Relaxed structures: Li2MgGeTe4

Biaxial strain was applied to Li2MgGeTe4 in the (001) plane. Positive strain is tensile. The atoms and the rest of the lattice relaxed, so that the only stress is the imposed one.

Li2MgGeTe4 (I-4), -1% biaxial strain in the (001) plane, relaxed in r2SCAN (our DFT code):
{"group": "I-4", "cell": {"a": 6.398, "c": 12.223}, "sites": [["Ge", "2c", 0, 0.5, 0.25], ["Li", "2a", 0, 0, 0], ["Li", "2d", 0, 0.5, 0.75], ["Mg", "2b", 0, 0, 0.5], ["Te", "8g", 0.2308, 0.2608, 0.1278]]}

Li2MgGeTe4 (I-4), -1% biaxial strain in the (001) plane, relaxed in PBEsol (our DFT code):
{"group": "I-4", "cell": {"a": 6.344, "c": 12.121}, "sites": [["Ge", "2c", 0, 0.5, 0.25], ["Li", "2a", 0, 0, 0], ["Li", "2d", 0, 0.5, 0.75], ["Mg", "2b", 0, 0, 0.5], ["Te", "8g", 0.2309, 0.2568, 0.1274]]}

Li2MgGeTe4 (I-4), -1% biaxial strain in the (001) plane, relaxed in LDA (SIESTA):
{"group": "I-4", "cell": {"a": 6.276, "c": 12.13}, "sites": [["Ge", "2c", 0, 0.5, 0.25], ["Li", "2a", 0, 0, 0], ["Li", "2d", 0, 0.5, 0.75], ["Mg", "2b", 0, 0, 0.5], ["Te", "8g", 0.2325, 0.2515, 0.1271]]}

Li2MgGeTe4 (I-4), +1% biaxial strain in the (001) plane, relaxed in r2SCAN (our DFT code):
{"group": "I-4", "cell": {"a": 6.527, "c": 11.908}, "sites": [["Ge", "2c", 0, 0.5, 0.25], ["Li", "2a", 0, 0, 0], ["Li", "2d", 0, 0.5, 0.75], ["Mg", "2b", 0, 0, 0.5], ["Te", "8g", 0.2293, 0.264, 0.1268]]}

Li2MgGeTe4 (I-4), +1% biaxial strain in the (001) plane, relaxed in PBEsol (our DFT code):
{"group": "I-4", "cell": {"a": 6.472, "c": 11.785}, "sites": [["Ge", "2c", 0, 0.5, 0.25], ["Li", "2a", 0, 0, 0], ["Li", "2d", 0, 0.5, 0.75], ["Mg", "2b", 0, 0, 0.5], ["Te", "8g", 0.2293, 0.2599, 0.1263]]}

Li2MgGeTe4 (I-4), +1% biaxial strain in the (001) plane, relaxed in LDA (SIESTA):
{"group": "I-4", "cell": {"a": 6.402, "c": 11.801}, "sites": [["Ge", "2c", 0, 0.5, 0.25], ["Li", "2a", 0, 0, 0], ["Li", "2d", 0, 0.5, 0.75], ["Mg", "2b", 0, 0, 0.5], ["Te", "8g", 0.2309, 0.2546, 0.126]]}

Li2MgGeTe4 (I-4), +2% biaxial strain in the (001) plane, relaxed in r2SCAN (our DFT code):
{"group": "I-4", "cell": {"a": 6.592, "c": 11.743}, "sites": [["Ge", "2c", 0, 0.5, 0.25], ["Li", "2a", 0, 0, 0], ["Li", "2d", 0, 0.5, 0.75], ["Mg", "2b", 0, 0, 0.5], ["Te", "8g", 0.2285, 0.2655, 0.1262]]}

Li2MgGeTe4 (I-4), +2% biaxial strain in the (001) plane, relaxed in PBEsol (our DFT code):
{"group": "I-4", "cell": {"a": 6.536, "c": 11.608}, "sites": [["Ge", "2c", 0, 0.5, 0.25], ["Li", "2a", 0, 0, 0], ["Li", "2d", 0, 0.5, 0.75], ["Mg", "2b", 0, 0, 0.5], ["Te", "8g", 0.2286, 0.2613, 0.1256]]}

Li2MgGeTe4 (I-4), +2% biaxial strain in the (001) plane, relaxed in LDA (SIESTA):
{"group": "I-4", "cell": {"a": 6.466, "c": 11.627}, "sites": [["Ge", "2c", 0, 0.5, 0.25], ["Li", "2a", 0, 0, 0], ["Li", "2d", 0, 0.5, 0.75], ["Mg", "2b", 0, 0, 0.5], ["Te", "8g", 0.2301, 0.2561, 0.1254]]}

Li2MgGeTe4 (I-4), +2% biaxial strain in the (001) plane, other dimensions held, relaxed in r2SCAN (our DFT code):
{"group": "I-4", "cell": {"a": 6.592, "c": 12.068}, "sites": [["Ge", "2c", 0, 0.5, 0.25], ["Li", "2a", 0, 0, 0], ["Li", "2d", 0, 0.5, 0.75], ["Mg", "2b", 0, 0, 0.5], ["Te", "8g", 0.2287, 0.2673, 0.127]]}

Li2MgGeTe4 (I-4), +2% biaxial strain in the (001) plane, other dimensions held, relaxed in PBEsol (our DFT code):
{"group": "I-4", "cell": {"a": 6.536, "c": 11.955}, "sites": [["Ge", "2c", 0, 0.5, 0.25], ["Li", "2a", 0, 0, 0], ["Li", "2d", 0, 0.5, 0.75], ["Mg", "2b", 0, 0, 0.5], ["Te", "8g", 0.2287, 0.2634, 0.1266]]}

Li2MgGeTe4 (I-4), +2% biaxial strain in the (001) plane, other dimensions held, relaxed in LDA (SIESTA):
{"group": "I-4", "cell": {"a": 6.466, "c": 11.968}, "sites": [["Ge", "2c", 0, 0.5, 0.25], ["Li", "2a", 0, 0, 0], ["Li", "2d", 0, 0.5, 0.75], ["Mg", "2b", 0, 0, 0.5], ["Te", "8g", 0.2302, 0.258, 0.1263]]}
